Relaxed structures from a DFT study of interstitial H in amorphous In-Ga-Zn oxide (In:Ga:Zn = 1:3:2)

They can include metastable forms and reference structures, such as a clean host or a free molecule. Learned potentials proposed many of the starting structures, and made any amorphous part.

A periodic cell (Ga36In12O96Zn24), relaxed in r2SCAN:
168
Lattice="12.8171 0 0 0 12.8171 0 0 0 12.8171" pbc="T T T"
O 4.823 9.605 0.036
O 12.591 0.403 0.127
O 2.829 3.257 0.053
O 12.633 10.758 0.447
O 11.489 6.314 0.599
O 2.637 12.295 0.614
Ga 12.727 4.996 0.709
Zn 4.315 7.792 0.735
Ga 2.898 5.032 0.777
O 6.221 7.243 0.772
Ga 9.824 0.568 0.964
O 12.564 3.153 1.042
In 0.48 8.928 1.129
Ga 9.402 9.113 1.102
O 6.277 12.253 1.057
Ga 4.373 2.672 1.354
O 2.548 9.613 1.416
Zn 6.201 10.288 1.366
O 8.899 7.361 1.595
Zn 7.79 3.36 1.653
O 1.381 5.386 1.707
O 8.42 1.359 1.786
O 4.298 4.482 1.803
Ga 12.548 12.119 1.765
O 11.072 9.028 1.94
O 8.098 10.092 1.978
Zn 2.7 0.24 2.331
Ga 6.802 0.685 2.268
O 6.094 2.455 2.328
Ga 7.205 7.122 2.313
O 10.811 12.625 2.347
O 3.828 7.021 2.449
In 10.792 6.873 2.478
O 0.73 0.619 2.723
Ga 0.088 2.342 2.697
O 0.514 7.774 2.827
O 3.619 1.816 2.866
O 8.818 4.337 2.991
O 11.652 5.026 2.955
O 6.474 5.564 3.046
O 5.044 10.484 3.037
Ga 3.197 10.199 3.097
O 0.12 10.932 3.245
Ga 2.274 7.448 3.32
O 11.172 2.246 3.426
Ga 4.572 5.543 3.433
Zn 0.657 5.133 3.583
Ga 10.446 3.91 3.704
O 7.24 8.198 3.822
Ga 8.206 9.764 3.835
O 6.093 0.378 3.937
O 2.738 11.817 3.882
O 0.995 3.253 3.976
In 11.522 9.55 3.983
Ga 10.787 0.534 4.069
Ga 5.525 2.214 4.232
Ga 7.544 4.753 4.31
O 2.325 5.868 4.31
O 10.481 7.669 4.326
O 2.699 8.935 4.318
Ga 5.589 11.482 4.513
Ga 0.896 12.109 4.548
O 4.457 3.821 4.569
O 9.742 10.493 4.587
In 2.731 2.551 4.805
O 7.093 3.046 4.915
O 7.24 10.844 4.986
O 9.308 0.678 5.136
O 4.841 6.432 5.129
O 12.055 12.774 5.238
Zn 6.433 7.513 5.444
O 1.714 0.847 5.527
O 10.037 4.077 5.488
O 12.793 5.64 5.637
O 7.522 5.8 5.797
Zn 11.606 7.238 5.782
O 12.43 9.014 5.824
O 4.474 1.484 5.892
Zn 1.612 9.142 5.889
In 8.703 2.422 6.105
Ga 1.763 5.864 6.054
In 8.816 11.731 6.106
O 1.317 11.067 6.215
O 4.803 11.281 6.181
In 3.079 12.35 6.426
In 4.74 4.97 6.528
Zn 12.74 1.102 6.733
O 2.617 4.362 6.784
In 11.659 4.449 6.897
O 2.053 7.451 6.85
Zn 8.883 5.607 7.07
O 6.541 8.526 7.083
O 7.377 1.152 7.183
Zn 12.369 10.417 7.245
Ga 5.594 1.777 7.338
O 11.416 2.435 7.381
O 10.668 6.43 7.377
Zn 5.931 10.33 7.51
O 10.451 11.146 7.625
O 5.665 3.595 7.715
O 1.51 1.905 7.938
O 8.941 3.545 7.864
O 7.721 11.228 7.931
Ga 1.79 3.655 8.35
O 4.476 6.431 8.29
O 12.637 12.638 8.371
O 0.235 4.622 8.474
Ga 2.873 7.531 8.473
Ga 9.122 10.234 8.626
O 2.858 12.18 8.622
In 6.392 7.298 8.684
Ga 10.249 2.585 8.824
O 7.88 5.801 8.804
Ga 11 7.708 8.774
O 12.189 9.076 8.759
Zn 7.151 3.979 8.898
O 2.249 9.202 8.911
O 5.43 0.938 8.975
Ga 1.37 0.502 9.085
O 9.255 8.485 9.072
In 7.598 0.672 9.241
O 9.837 0.851 9.267
O 5.009 10.028 9.295
Ga 11.038 12.172 9.271
Ga 3.275 10.556 9.561
O 2.827 3.658 9.879
O 2.367 6.484 9.873
Zn 9.428 5.564 10.016
Zn 4.011 0.405 10.069
Zn 3.953 5.298 10.098
O 11.236 6.499 10.14
O 7.587 2.623 10.23
O 10.381 3.813 10.242
Zn 0.617 9.503 10.245
O 9.538 11.187 10.156
Zn 12.318 4.644 10.286
O 12.167 11.329 10.609
O 2.165 0.92 10.738
O 6.451 7.774 10.659
O 5.652 4.866 10.824
O 0.151 2.701 10.982
Zn 8.426 8.434 10.955
Zn 5.737 9.609 11.073
O 7.331 0.057 11.245
O 2.23 10.662 11.162
Ga 2 2.788 11.297
O 4.564 11.905 11.413
Zn 6.169 3.147 11.545
O 8.878 6.618 11.547
Ga 1.603 6.768 11.507
Zn 9.009 3.046 11.579
Ga 8.415 11.462 11.602
O 0.648 5.2 11.795
Zn 10.848 7.217 11.911
O 0.596 8.264 11.877
O 7.518 9.935 11.877
In 6.907 6.064 12.034
Zn 1.221 12.319 11.999
Ga 11.207 10.765 12.06
O 10.214 9.134 12.189
Ga 5.759 0.139 12.276
Ga 12.069 2.056 12.426
O 3.183 6.495 12.488
O 5.197 1.875 12.597
O 10.236 1.917 12.565
O 7.66 4.038 12.676
Ga 3.342 10.753 12.747
O 9.787 11.807 12.785

A periodic cell (Ga36HIn12O96Zn24, charge +1), relaxed in r2SCAN:
169
Lattice="12.8171 0 0 0 12.8171 0 0 0 12.8171" pbc="T T T"
O 4.806 9.593 0.033
O 12.666 0.407 0.118
O 2.815 3.272 0.083
O 12.619 10.752 0.441
O 11.526 6.345 0.647
O 2.769 12.349 0.639
Ga 12.732 4.994 0.723
Zn 4.32 7.786 0.744
Ga 2.892 5.051 0.81
O 6.23 7.258 0.801
Ga 9.811 0.535 0.979
O 6.264 12.244 1.049
O 12.538 3.152 1.077
Ga 9.401 9.107 1.122
In 0.46 8.923 1.15
Ga 4.38 2.7 1.344
Zn 6.209 10.275 1.349
O 2.517 9.655 1.429
Zn 7.799 3.335 1.645
O 8.923 7.348 1.62
O 1.37 5.394 1.736
Ga 12.57 12.121 1.744
O 8.422 1.329 1.812
O 4.31 4.507 1.81
O 11.072 9.047 1.954
O 8.099 10.09 1.988
Zn 2.772 0.301 2.348
Ga 6.79 0.669 2.265
O 6.094 2.447 2.298
Ga 7.228 7.124 2.336
O 10.846 12.633 2.351
In 10.814 6.891 2.528
O 3.799 7.039 2.458
O 0.754 0.63 2.742
Ga 0.089 2.359 2.737
O 3.649 1.886 2.92
O 0.495 7.792 2.869
O 8.798 4.291 3.012
O 11.623 5.025 3.001
O 5.042 10.454 3.025
O 6.471 5.578 3.061
Ga 3.194 10.217 3.101
O 0.152 10.956 3.237
Ga 4.573 5.578 3.442
Ga 2.263 7.478 3.353
O 11.205 2.22 3.53
Zn 0.63 5.185 3.615
Ga 10.428 3.884 3.728
Ga 8.219 9.778 3.846
O 6.053 0.37 3.925
O 7.289 8.19 3.851
O 2.802 11.868 3.869
O 0.977 3.303 4.002
In 11.517 9.603 3.98
Ga 10.79 0.481 4.098
Ga 5.465 2.208 4.183
Ga 7.507 4.715 4.314
O 2.3 5.907 4.349
O 2.669 8.978 4.338
O 10.494 7.741 4.357
Ga 5.554 11.469 4.497
Ga 0.966 12.194 4.468
O 4.467 3.864 4.587
O 9.737 10.573 4.589
In 2.716 2.664 4.861
O 7.051 3.005 4.904
O 7.206 10.836 4.976
O 9.317 0.684 5.149
O 4.81 6.488 5.133
O 12.053 12.666 5.304
O 1.679 0.929 5.505
O 10 4.098 5.506
Zn 6.437 7.518 5.451
O 12.772 5.736 5.675
O 7.435 5.74 5.826
Zn 11.591 7.34 5.833
O 4.431 1.494 5.908
Zn 1.578 9.231 5.899
O 12.383 9.175 5.91
In 8.676 2.423 6.094
Ga 1.751 5.935 6.092
O 1.372 11.17 6.149
In 8.7 11.785 6.114
O 4.784 11.291 6.176
In 3.11 12.45 6.416
In 4.771 5.009 6.525
Zn 12.796 1.213 6.718
O 2.604 4.408 6.786
Zn 12.243 11.033 6.753
In 11.652 4.48 6.882
O 1.959 7.531 6.92
Zn 8.833 5.538 7.067
O 6.567 8.521 7.096
O 7.38 1.103 7.157
Ga 5.607 1.782 7.315
O 11.418 2.46 7.355
O 10.611 6.413 7.36
Zn 5.888 10.308 7.495
O 10.43 11.169 7.621
O 5.658 3.596 7.703
O 1.527 1.942 7.945
O 8.91 3.517 7.869
O 7.684 11.203 7.927
H 0.112 8.549 8.144
O 4.458 6.47 8.289
Ga 1.785 3.702 8.36
O 12.618 12.677 8.363
O 0.21 4.638 8.485
Ga 2.878 7.588 8.509
Ga 9.096 10.232 8.61
O 2.851 12.214 8.616
In 6.386 7.301 8.702
Ga 10.245 2.572 8.804
O 7.867 5.79 8.82
Ga 10.868 7.553 8.826
O 12.276 8.752 8.83
Zn 7.112 3.976 8.919
O 5.441 0.944 8.951
O 2.193 9.242 8.978
Ga 1.369 0.528 9.081
O 9.269 8.499 9.118
In 7.594 0.665 9.244
O 9.834 0.842 9.251
O 4.959 9.985 9.273
Ga 11.017 12.148 9.263
Ga 3.261 10.604 9.576
O 2.814 3.701 9.889
O 2.362 6.515 9.886
Zn 4.027 0.442 10.057
Zn 3.945 5.333 10.115
Zn 9.35 5.465 10.089
O 9.48 11.201 10.134
O 7.569 2.61 10.23
O 11.157 6.403 10.208
O 10.361 3.756 10.254
Zn 12.293 4.619 10.306
Zn 0.654 9.578 10.378
O 12.1 11.162 10.532
O 2.189 0.975 10.722
O 6.431 7.777 10.677
O 5.644 4.861 10.819
O 0.146 2.706 11.004
Zn 8.388 8.434 11
Zn 5.71 9.625 11.06
O 2.224 10.742 11.198
O 7.332 0.078 11.262
Ga 1.994 2.843 11.31
O 4.581 11.894 11.361
Zn 6.158 3.135 11.546
Ga 1.601 6.768 11.525
Zn 8.993 2.976 11.586
O 8.824 6.601 11.573
Ga 8.397 11.465 11.609
O 0.649 5.193 11.808
O 0.629 8.275 11.916
O 7.481 9.95 11.895
Zn 10.751 7.149 11.973
In 6.861 6.052 12.063
Ga 11.196 10.725 12.064
Zn 1.381 12.459 12.051
O 10.181 9.105 12.2
Ga 5.74 0.133 12.271
Ga 12.071 2.053 12.45
O 3.19 6.488 12.494
O 5.162 1.869 12.581
O 10.244 1.88 12.584
O 7.653 4.013 12.671
Ga 3.34 10.741 12.782
O 9.793 11.79 12.778

A periodic cell (Ga36HIn12O96Zn24, charge +1), relaxed in HSE06:
169
Lattice="12.8171 0 0 0 12.8171 0 0 0 12.8171" pbc="T T T"
O 4.806 9.593 0.026
O 12.658 0.4 0.123
O 2.827 3.279 0.067
O 12.595 10.75 0.46
O 11.481 6.286 0.644
O 2.769 12.339 0.611
Ga 12.731 4.985 0.729
Ga 2.887 5.039 0.812
O 6.231 7.243 0.799
Zn 4.323 7.778 0.751
Ga 9.793 0.538 0.978
O 12.535 3.145 1.081
Ga 9.405 9.088 1.124
O 6.258 12.259 1.055
In 0.482 8.944 1.15
Zn 6.198 10.293 1.347
Ga 4.381 2.696 1.353
O 2.526 9.664 1.422
O 8.924 7.339 1.63
Zn 7.791 3.347 1.658
O 1.369 5.365 1.741
O 8.4 1.331 1.797
O 4.298 4.497 1.821
Ga 12.538 12.12 1.753
O 11.074 9.023 1.949
O 8.098 10.075 1.964
Zn 2.73 0.265 2.321
Ga 6.772 0.686 2.267
O 6.086 2.459 2.342
Ga 7.228 7.114 2.33
O 10.82 12.644 2.357
In 10.818 6.874 2.516
O 3.815 7.026 2.475
O 0.727 0.619 2.743
Ga 0.08 2.351 2.731
O 0.524 7.788 2.829
O 3.605 1.854 2.854
O 8.817 4.283 3.017
O 11.632 5.025 3.016
O 5.034 10.473 3.022
O 6.491 5.559 3.056
Ga 3.196 10.207 3.097
O 0.114 10.958 3.247
Ga 4.599 5.559 3.434
Ga 2.272 7.464 3.351
O 11.205 2.219 3.529
Zn 0.645 5.158 3.62
Ga 10.441 3.882 3.736
O 7.259 8.196 3.826
Ga 8.197 9.772 3.817
O 2.774 11.85 3.848
O 6.052 0.384 3.929
O 0.986 3.275 3.993
In 11.504 9.582 3.966
Ga 10.794 0.493 4.106
Ga 5.53 2.22 4.241
Ga 7.547 4.729 4.318
O 10.513 7.72 4.335
O 2.671 8.969 4.328
O 2.284 5.92 4.372
Ga 5.553 11.481 4.49
Ga 0.958 12.18 4.471
O 4.448 3.815 4.588
O 9.725 10.529 4.577
In 2.737 2.575 4.744
O 7.088 3.031 4.94
O 7.213 10.862 4.926
O 4.845 6.416 5.133
O 9.331 0.672 5.179
O 12.061 12.684 5.306
Zn 6.452 7.491 5.443
O 1.71 0.907 5.498
O 10.022 4.061 5.513
O 12.757 5.718 5.689
O 7.543 5.799 5.774
Zn 11.585 7.331 5.827
O 4.464 1.478 5.917
Zn 1.573 9.225 5.884
O 12.378 9.171 5.881
In 8.699 2.415 6.122
Ga 1.721 5.945 6.105
O 1.373 11.166 6.148
In 8.726 11.743 6.077
O 4.776 11.284 6.157
In 3.112 12.434 6.412
In 4.686 4.979 6.537
Zn 12.789 1.207 6.731
O 2.588 4.465 6.841
Zn 12.248 11.011 6.751
In 11.645 4.478 6.895
O 1.936 7.537 6.935
Zn 8.849 5.559 7.081
O 6.517 8.486 7.094
O 7.388 1.145 7.211
Ga 5.607 1.793 7.339
O 11.421 2.47 7.378
O 10.629 6.419 7.373
Zn 5.89 10.291 7.48
O 10.456 11.174 7.622
O 5.656 3.614 7.687
O 7.711 11.138 7.834
O 1.516 1.95 7.936
O 8.932 3.532 7.877
H 0.163 8.504 8.175
O 4.438 6.468 8.295
Ga 1.763 3.706 8.365
O 12.623 12.686 8.387
O 0.188 4.631 8.497
Ga 2.863 7.578 8.515
Ga 9.112 10.237 8.588
O 2.855 12.223 8.604
In 6.359 7.283 8.696
Ga 10.257 2.587 8.826
O 7.857 5.801 8.813
Ga 10.887 7.563 8.831
O 12.304 8.742 8.821
Zn 7.121 3.983 8.894
O 5.45 0.991 8.986
O 2.199 9.235 8.983
Ga 1.377 0.541 9.071
O 9.299 8.515 9.109
In 7.604 0.75 9.284
O 9.839 0.862 9.271
O 4.954 10.018 9.267
Ga 11.014 12.156 9.264
Ga 3.253 10.604 9.558
O 2.794 3.704 9.888
O 2.36 6.529 9.909
Zn 4.028 0.432 10.056
Zn 3.931 5.327 10.114
Zn 9.348 5.485 10.081
O 9.459 11.227 10.101
O 7.58 2.662 10.249
O 11.148 6.419 10.216
O 10.359 3.773 10.268
Zn 12.289 4.633 10.32
Zn 0.655 9.582 10.387
O 12.074 11.149 10.539
O 2.181 0.981 10.711
O 6.428 7.782 10.652
O 5.627 4.885 10.848
O 0.146 2.712 11.029
Zn 8.384 8.444 10.97
Zn 5.708 9.629 11.047
O 2.234 10.749 11.183
O 7.335 0.096 11.264
Ga 1.99 2.845 11.31
O 4.59 11.914 11.37
Ga 1.6 6.773 11.544
Zn 9.007 3.017 11.618
Zn 6.166 3.168 11.566
O 8.806 6.614 11.563
Ga 8.399 11.476 11.585
O 0.642 5.208 11.821
O 7.482 9.966 11.848
O 0.639 8.284 11.934
Zn 10.729 7.142 11.987
Zn 1.382 12.471 12.049
In 6.857 6.071 12.052
Ga 11.187 10.725 12.076
O 10.172 9.109 12.207
Ga 5.747 0.149 12.277
Ga 12.067 2.045 12.461
O 3.174 6.49 12.522
O 5.194 1.885 12.61
O 10.244 1.884 12.597
O 7.656 4.04 12.689
Ga 3.347 10.74 12.763
O 9.785 11.805 12.76

A periodic cell (Ga36In12O96Zn24), relaxed in HSE06:
168
Lattice="12.8171 0 0 0 12.8171 0 0 0 12.8171" pbc="T T T"
O 2.841 3.268 0.037
O 4.823 9.603 0.027
O 12.588 0.388 0.119
O 12.608 10.752 0.471
O 11.457 6.263 0.598
O 2.659 12.288 0.593
Ga 12.73 4.985 0.714
Zn 4.321 7.782 0.739
Ga 2.897 5.024 0.78
O 6.225 7.231 0.773
Ga 9.803 0.571 0.961
O 12.563 3.144 1.047
In 0.501 8.939 1.119
Ga 9.405 9.092 1.105
O 6.276 12.269 1.062
Ga 4.377 2.671 1.362
O 2.555 9.622 1.406
Zn 6.195 10.306 1.361
O 8.901 7.348 1.604
Zn 7.781 3.373 1.668
O 1.382 5.357 1.713
O 8.4 1.364 1.773
O 4.294 4.474 1.808
Ga 12.515 12.114 1.775
O 11.072 8.999 1.936
O 8.099 10.076 1.959
Zn 2.664 0.207 2.314
Ga 6.786 0.703 2.27
Ga 7.207 7.11 2.311
O 6.086 2.466 2.369
O 10.788 12.641 2.351
In 10.795 6.854 2.466
O 3.841 7.004 2.46
O 0.707 0.608 2.713
Ga 0.086 2.334 2.696
O 3.577 1.791 2.805
O 0.544 7.774 2.786
O 8.836 4.333 2.999
O 11.663 5.025 2.972
O 6.493 5.548 3.046
O 5.037 10.501 3.031
Ga 3.2 10.187 3.089
Ga 2.283 7.433 3.312
O 0.073 10.94 3.264
O 11.176 2.248 3.428
Ga 4.594 5.523 3.429
Zn 0.674 5.1 3.591
Ga 10.459 3.909 3.713
O 7.22 8.201 3.803
Ga 8.188 9.758 3.81
O 6.095 0.389 3.939
O 2.707 11.793 3.86
O 1.015 3.221 3.971
In 11.508 9.526 3.968
Ga 10.793 0.547 4.075
Ga 5.584 2.227 4.289
Ga 7.578 4.764 4.316
O 2.31 5.878 4.326
O 10.496 7.647 4.305
O 2.706 8.923 4.303
Ga 5.588 11.494 4.503
O 4.445 3.788 4.566
O 9.732 10.452 4.579
Ga 0.889 12.097 4.554
In 2.761 2.475 4.716
O 7.133 3.067 4.948
O 7.243 10.865 4.938
O 4.869 6.377 5.13
O 9.326 0.669 5.166
O 12.073 12.812 5.238
Zn 6.442 7.494 5.435
O 1.76 0.821 5.522
O 10.057 4.046 5.494
O 12.786 5.621 5.654
O 7.6 5.847 5.757
Zn 11.599 7.221 5.772
O 12.429 8.997 5.793
O 4.522 1.488 5.891
Zn 1.61 9.132 5.864
In 8.731 2.416 6.131
Ga 1.744 5.875 6.062
In 8.828 11.698 6.072
O 1.308 11.055 6.215
O 4.795 11.278 6.162
In 3.068 12.311 6.431
In 4.684 4.95 6.536
Zn 12.728 1.106 6.757
O 2.607 4.414 6.83
In 11.653 4.45 6.91
O 2.05 7.459 6.855
Zn 8.888 5.623 7.083
O 6.495 8.492 7.083
O 7.395 1.188 7.234
Zn 12.35 10.368 7.23
Ga 5.604 1.789 7.355
O 11.409 2.45 7.402
O 10.678 6.428 7.384
Zn 5.931 10.311 7.495
O 10.476 11.147 7.623
O 5.665 3.612 7.704
O 7.744 11.16 7.834
O 1.503 1.918 7.925
O 8.958 3.559 7.872
O 4.459 6.429 8.297
Ga 1.773 3.664 8.353
O 12.631 12.678 8.414
O 0.215 4.614 8.487
Ga 2.855 7.526 8.48
Ga 9.134 10.235 8.598
O 2.856 12.189 8.615
In 6.365 7.282 8.682
O 12.209 9.043 8.741
Ga 10.256 2.599 8.846
O 7.869 5.813 8.801
Ga 11.005 7.701 8.78
Zn 7.159 3.987 8.878
O 2.252 9.196 8.927
O 5.442 0.977 8.998
Ga 1.378 0.526 9.08
O 9.277 8.496 9.067
In 7.608 0.756 9.285
O 9.836 0.87 9.284
O 4.998 10.058 9.287
Ga 11.031 12.173 9.273
Ga 3.265 10.559 9.553
O 2.81 3.663 9.875
O 2.363 6.494 9.89
Zn 9.421 5.576 10.014
Zn 4.018 0.397 10.064
Zn 3.944 5.294 10.089
O 9.502 11.213 10.116
O 11.222 6.506 10.153
Zn 0.607 9.506 10.245
O 7.595 2.672 10.252
O 10.377 3.825 10.258
Zn 12.313 4.657 10.3
O 6.447 7.781 10.638
O 12.13 11.284 10.601
O 2.168 0.936 10.726
O 5.635 4.891 10.854
Zn 8.419 8.446 10.931
O 0.153 2.706 11.006
Zn 5.735 9.618 11.057
O 7.334 0.075 11.25
O 2.238 10.68 11.155
Ga 1.998 2.8 11.296
O 4.578 11.924 11.417
O 8.854 6.629 11.54
Ga 1.603 6.772 11.521
Zn 9.022 3.082 11.614
Zn 6.177 3.181 11.57
Ga 8.415 11.471 11.581
O 0.644 5.212 11.806
O 7.514 9.952 11.84
Zn 10.813 7.201 11.93
O 0.611 8.273 11.888
In 6.898 6.083 12.027
Zn 1.255 12.352 12.01
Ga 11.201 10.763 12.076
O 10.202 9.137 12.197
Ga 5.765 0.153 12.283
Ga 12.069 2.046 12.437
O 3.169 6.498 12.511
O 5.225 1.89 12.624
O 10.241 1.92 12.578
O 7.664 4.066 12.694
Ga 3.35 10.747 12.732
O 9.782 11.822 12.765

A periodic cell (Ga36HIn12O96Zn24, charge -1), relaxed in r2SCAN:
169
Lattice="12.8171 0 0 0 12.8171 0 0 0 12.8171" pbc="T T T"
O 12.654 0.402 0.103
O 2.848 3.292 0.07
O 4.844 9.625 0.057
O 12.632 10.754 0.472
Ga 12.79 5.008 0.646
O 11.498 6.275 0.57
O 2.7 12.327 0.741
Ga 2.933 5.076 0.779
O 6.238 7.282 0.807
Zn 4.325 7.828 0.757
Ga 9.842 0.55 0.958
O 12.588 3.167 1.025
In 0.515 8.92 1.088
Ga 9.389 9.076 1.105
O 6.355 12.249 1.095
Ga 4.394 2.693 1.364
O 2.557 9.627 1.428
Zn 6.219 10.282 1.381
Zn 7.826 3.342 1.642
O 8.91 7.324 1.61
O 1.397 5.372 1.709
O 8.469 1.354 1.817
O 4.302 4.496 1.834
Ga 12.596 12.124 1.766
O 11.069 9.018 1.927
O 8.1 10.051 2.006
Ga 6.857 0.679 2.315
O 6.126 2.443 2.306
Ga 7.22 7.115 2.346
O 10.852 12.623 2.329
Zn 2.74 0.284 2.451
In 10.833 6.863 2.46
O 3.832 7.035 2.46
O 0.752 0.635 2.724
Ga 0.112 2.361 2.691
O 0.517 7.764 2.783
O 3.694 1.849 2.939
O 8.822 4.324 2.998
O 11.661 5.022 2.979
O 5.024 10.482 3.042
O 6.47 5.558 3.053
Ga 3.179 10.205 3.111
Ga 2.266 7.451 3.31
O 0.124 10.939 3.26
O 11.195 2.248 3.415
Ga 4.562 5.561 3.461
Zn 0.671 5.128 3.591
Ga 10.451 3.904 3.711
O 6.085 0.356 3.95
O 7.255 8.168 3.87
Ga 8.204 9.744 3.87
O 2.736 11.808 3.948
O 1.027 3.252 3.973
In 11.48 9.57 3.961
Ga 10.8 0.532 4.052
Ga 5.443 2.177 4.171
Ga 7.521 4.703 4.298
O 2.33 5.888 4.318
O 10.478 7.659 4.305
O 2.677 8.933 4.323
Ga 5.557 11.461 4.534
O 4.459 3.799 4.591
O 9.719 10.504 4.622
Ga 0.876 12.096 4.585
O 7.068 2.981 4.854
In 2.7 2.6 4.966
O 7.214 10.839 4.977
O 9.297 0.672 5.068
O 4.833 6.401 5.154
O 12.038 12.772 5.25
O 10.034 4.047 5.494
Zn 6.409 7.485 5.482
O 1.682 0.842 5.564
O 0.001 5.628 5.627
O 7.462 5.7 5.827
Zn 11.613 7.215 5.752
O 12.398 9.007 5.775
O 4.436 1.391 5.889
Zn 1.568 9.13 5.873
In 8.664 2.386 6.062
Ga 1.801 5.881 6.078
In 8.713 11.792 6.13
O 1.275 11.055 6.238
O 4.788 11.249 6.211
In 3.057 12.324 6.447
In 4.889 4.839 6.503
O 2.613 4.304 6.721
Zn 12.741 1.078 6.761
In 11.684 4.442 6.88
O 1.885 7.465 6.913
O 7.467 0.944 7.113
Zn 8.869 5.522 7.066
O 6.604 8.493 7.116
Zn 12.305 10.351 7.224
Ga 5.661 1.567 7.265
O 10.64 6.381 7.336
O 11.457 2.441 7.391
O 5.834 3.355 7.576
Zn 5.86 10.249 7.588
O 10.428 11.157 7.626
O 8.934 3.45 7.837
O 1.527 1.941 7.947
O 7.676 11.151 7.937
H 4.248 8.361 8.011
Ga 1.805 3.69 8.336
O 4.809 5.89 8.292
Ga 2.854 7.852 8.437
O 0.253 4.659 8.465
O 12.622 12.713 8.457
Ga 9.102 10.193 8.601
O 2.839 12.25 8.643
In 6.375 7.178 8.657
Ga 10.919 7.638 8.744
O 12.052 9.03 8.701
Ga 10.268 2.556 8.806
Zn 7.161 3.898 8.84
O 7.918 5.71 8.832
O 5.502 0.8 8.934
O 1.958 9.419 8.957
Ga 1.374 0.572 9.127
O 9.202 8.444 9.065
In 7.635 0.608 9.257
O 9.84 0.838 9.279
Ga 11.013 12.137 9.269
O 4.941 10.248 9.397
Ga 3.159 10.614 9.611
O 2.545 6.682 9.826
O 2.819 3.733 9.872
Zn 4.02 5.319 9.999
Zn 4.08 0.357 10.073
Zn 9.412 5.513 10.068
O 11.209 6.465 10.136
O 9.459 11.19 10.123
O 7.577 2.589 10.229
O 10.396 3.775 10.231
Zn 0.438 9.535 10.223
Zn 12.327 4.653 10.27
O 6.423 7.775 10.62
O 12.088 11.223 10.585
O 2.232 0.99 10.755
Zn 8.383 8.419 10.927
O 0.181 2.731 10.988
O 5.566 4.877 11.039
Zn 5.714 9.607 11.063
O 7.367 0.067 11.293
Ga 2.036 2.855 11.298
O 2.248 10.766 11.269
Ga 1.671 6.828 11.427
O 4.575 11.983 11.526
Zn 9.025 3.001 11.561
Zn 6.204 3.163 11.57
O 8.863 6.624 11.562
Ga 8.404 11.427 11.616
O 0.717 5.244 11.735
O 0.579 8.272 11.836
Zn 10.841 7.214 11.902
O 7.502 9.906 11.901
In 6.897 6.084 12.069
Ga 11.209 10.74 12.104
Zn 1.383 12.441 12.069
O 10.202 9.118 12.196
Ga 5.813 0.178 12.341
Ga 12.099 2.054 12.419
O 3.162 6.569 12.531
O 5.215 1.9 12.621
O 10.269 1.885 12.552
O 7.728 4.024 12.674
Ga 3.399 10.812 12.794
O 9.788 11.788 12.788
